Relaxed surfaces of GeTc8Rh (Amm2)

Miller indices refer to the conventional cell with roughly a = 4.4 Å, b = 13.7 Å, c = 4.7 Å. A slab's termination, or an adsorbate's site, needn't be the most stable one. Unless it was free, the lattice is the bulk crystal's, which may come from another functional.

A (010) slab (2 Ge, 2 Rh and 16 Tc atoms), relaxed in r2SCAN with the first 8 atoms held:
20
Lattice="4.3453 0 0 0 4.7604 0 0 0 26.7314" pbc="T T F"
Tc 2.173 0.787 11.307
Tc 0 2.405 11.319
Tc 0 4.727 12.626
Tc 2.173 3.247 12.679
Rh 2.173 0.883 14.052
Ge 0 2.338 14.052
Tc 2.173 3.247 15.425
Tc 0 4.727 15.478
Ge 0 4.648 7.345
Rh 2.173 3.329 7.353
Tc 2.173 0.861 8.56
Tc 0 2.311 8.635
Tc 0 0.02 10.007
Tc 2.173 3.132 9.993
Tc 2.173 0.805 16.819
Tc 0 2.391 16.817
Tc 0 0.057 18.2
Tc 2.173 3.151 18.203
Tc 2.173 0.914 19.389
Tc 0 2.314 19.37

A (010) slab (4 Ge, 4 Rh and 32 Tc atoms), relaxed in r2SCAN:
40
Lattice="4.3453 0 0 0 9.5208 0 0 0 28.104" pbc="T T F"
Ge 0 9.45 7.327
Rh 2.173 8.052 7.37
Tc 2.173 0.846 8.642
Tc 0 2.277 8.697
Tc 2.173 5.686 8.664
Tc 0 7.132 8.689
Tc 2.173 3.155 9.887
Tc 0 4.816 9.867
Tc 0 0.033 10.02
Tc 2.173 7.891 10.003
Tc 2.173 0.816 11.291
Tc 0 2.417 11.287
Tc 2.173 5.551 11.266
Tc 0 7.124 11.326
Tc 0 4.706 12.64
Tc 2.173 3.257 12.66
Tc 2.173 8.03 12.703
Tc 0 9.487 12.65
Rh 2.173 0.918 14.052
Ge 0 2.349 14.052
Rh 2.173 5.624 14.052
Ge 0 7.079 14.052
Tc 2.173 3.257 15.444
Tc 2.173 8.03 15.401
Tc 0 4.706 15.464
Tc 0 9.487 15.454
Tc 2.173 0.816 16.813
Tc 0 2.417 16.817
Tc 2.173 5.551 16.838
Tc 0 7.124 16.778
Tc 0 0.033 18.084
Tc 2.173 7.891 18.101
Tc 2.173 3.155 18.217
Tc 0 4.816 18.237
Tc 0 2.277 19.407
Tc 2.173 5.686 19.44
Tc 0 7.132 19.415
Tc 2.173 0.846 19.462
Rh 2.173 8.052 20.734
Ge 0 9.45 20.777

A (100) slab (3 Ge, 3 Rh and 24 Tc atoms), relaxed in r2SCAN with the first 10 atoms held:
30
Lattice="4.7604 0 0 2.3802 6.832 0 0 0 25.3033" pbc="T T F"
Rh 3.263 0 11.565
Tc 0.867 1.373 11.565
Tc 3.167 2.745 11.565
Tc 5.547 4.087 11.565
Tc 3.247 5.459 11.565
Ge 4.718 0 13.738
Tc 2.347 1.426 13.738
Tc 4.786 2.733 13.738
Tc 2.405 4.099 13.738
Tc 4.727 5.406 13.738
Rh 3.227 0 7.255
Tc 0.869 1.427 7.261
Tc 3.141 2.764 7.299
Tc 5.521 4.068 7.299
Tc 3.249 5.405 7.261
Ge 4.706 0 9.333
Tc 2.32 1.425 9.34
Tc 4.758 2.74 9.341
Tc 2.378 4.092 9.341
Tc 4.7 5.407 9.34
Rh 3.275 0 15.924
Tc 0.864 1.342 15.979
Tc 3.158 2.751 15.972
Tc 5.538 4.081 15.972
Tc 3.244 5.49 15.979
Tc 2.341 1.446 18.021
Tc 4.796 2.724 18.01
Tc 2.416 4.108 18.01
Tc 4.722 5.386 18.021
Ge 4.698 0 18.286

A (031) slab (4 Ge, 4 Rh and 32 Tc atoms), relaxed in r2SCAN with the first 14 atoms held:
40
Lattice="4.3453 0 0 0 9.8825 0 0 0 27.3463" pbc="T T F"
Tc 0 7.153 11.573
Tc 2.173 1.575 11.818
Ge 0 9.852 12.182
Tc 2.173 4.186 12.417
Tc 0 2.682 12.803
Tc 2.173 6.834 13.092
Tc 0 5.347 13.544
Tc 2.173 9.56 13.802
Tc 0 8.011 14.203
Rh 2.173 2.358 14.467
Tc 0 0.71 14.864
Tc 2.173 5.015 15.109
Ge 0 3.409 15.473
Tc 2.173 7.625 15.708
Tc 2.173 2.665 7.351
Tc 0 1.206 7.769
Rh 2.173 5.329 7.981
Tc 0 3.71 8.3
Tc 2.173 8.09 8.59
Ge 0 6.441 8.748
Tc 2.173 0.796 9.073
Tc 0 9.009 9.461
Tc 2.173 3.397 9.797
Tc 0 1.925 10.212
Tc 2.173 6.146 10.466
Tc 0 4.62 10.928
Rh 2.173 8.773 11.172
Tc 0 6.142 16.108
Tc 2.173 0.371 16.399
Tc 0 8.806 16.796
Tc 2.173 3.159 17.104
Tc 0 1.589 17.491
Rh 2.173 5.811 17.823
Tc 0 4.161 18.256
Tc 2.173 8.482 18.384
Ge 0 6.873 18.716
Tc 2.173 1.212 18.949
Tc 0 9.516 19.279
Tc 2.173 3.664 19.605
Tc 0 2.341 19.968

A (011) slab (3 Ge, 3 Rh and 24 Tc atoms), relaxed in r2SCAN with the first 10 atoms held:
30
Lattice="4.3453 0 0 0 7.2348 0 0 0 27.3644" pbc="T T F"
Ge 0 1.552 11.715
Tc 2.173 3.148 12.122
Tc 0 6.228 12.678
Tc 2.173 0.555 13.026
Tc 0 3.685 13.502
Tc 2.173 5.2 13.843
Tc 0 0.991 14.441
Rh 2.173 2.64 14.837
Tc 0 5.722 15.375
Tc 2.173 0.016 15.649
Ge 0 7.231 7.348
Tc 2.173 1.571 7.759
Tc 0 4.703 8.331
Tc 2.173 6.244 8.548
Tc 0 2.08 8.977
Tc 2.173 3.636 9.266
Tc 0 6.67 9.995
Rh 2.173 1.065 10.339
Tc 0 4.156 10.872
Tc 2.173 5.684 11.141
Ge 0 3.12 16.203
Tc 2.173 4.709 16.628
Tc 0 0.573 17.188
Tc 2.173 2.127 17.53
Tc 0 5.256 18.035
Tc 2.173 6.786 18.36
Tc 0 2.565 18.963
Rh 2.173 4.159 19.264
Tc 0 0.142 19.742
Tc 2.173 1.513 19.991
